Relaxed structures from a DFT study of the gas-phase protolysis Rh(acac)(cod) + CH3OH → Rh(CH3O)(cod) + Hacac; Hacac: acetylacetone (enol), acac: acetylacetonate, cod: 1,5-cyclooctadiene

They can include metastable forms and fragments. Learned potentials proposed many of the starting structures.

A free molecule (9 C, 15 H, 1 O and 1 Rh atoms, singlet), relaxed in ωB97X-D3(BJ):
26
pbc="F F F"
Rh 0.789 -0.69 0.485
C 2.449 -2.073 1.427
H 2.4 -2.476 2.458
H 1.415 -2.442 0.966
H 3.188 -2.641 0.829
O 2.56 -0.716 1.344
C 1.023 1.163 -0.45
H 2.096 1.38 -0.392
C 0.275 1.332 0.731
H 0.827 1.658 1.62
C -1.231 1.559 0.755
H -1.479 2.241 1.583
H -1.539 2.079 -0.164
C -2.007 0.24 0.927
H -3.032 0.336 0.522
H -2.121 0.029 2.002
C -1.291 -0.945 0.306
H -1.551 -1.917 0.748
C -0.719 -0.964 -0.979
H -0.56 -1.949 -1.435
C -0.791 0.205 -1.954
H -0.873 -0.182 -2.981
H -1.715 0.776 -1.778
C 0.445 1.119 -1.85
H 1.233 0.737 -2.517
H 0.209 2.14 -2.202

The reactants' complex (14 C, 23 H, 3 O and 1 Rh atoms, singlet), relaxed in ωB97X-D3(BJ):
41
pbc="F F F"
Rh 0.414 -0.101 0.329
C 2.46 -0.256 -3.495
H 2.272 -0.799 -4.43
H 3.453 -0.53 -3.106
H 2.476 0.826 -3.696
C 1.423 -0.542 -2.433
O 1.599 0.071 -1.338
C 0.371 -1.435 -2.731
H 0.367 -1.876 -3.728
C -0.681 -1.792 -1.877
C -1.765 -2.713 -2.383
H -2.715 -2.154 -2.409
H -1.549 -3.108 -3.384
H -1.892 -3.545 -1.674
O -0.846 -1.388 -0.674
C -1.022 0.259 1.84
H -2.005 0.114 1.377
C -0.28 -0.894 2.137
H -0.74 -1.856 1.882
C 0.86 -0.976 3.133
H 0.469 -1.031 4.166
H 1.386 -1.927 2.952
C 1.858 0.186 2.984
H 1.575 1.032 3.628
H 2.851 -0.136 3.333
C 1.962 0.654 1.538
H 2.891 0.399 1.017
C 1.208 1.711 1.002
H 1.616 2.204 0.112
C 0.153 2.504 1.748
H -0.413 3.082 1.001
H 0.627 3.247 2.417
C -0.819 1.602 2.529
H -1.792 2.108 2.624
H -0.463 1.44 3.558
C -2.514 1.254 -1.479
H -3.243 2.027 -1.768
H -1.788 1.702 -0.774
H -1.96 0.943 -2.385
O -3.23 0.181 -0.896
H -2.573 -0.488 -0.646
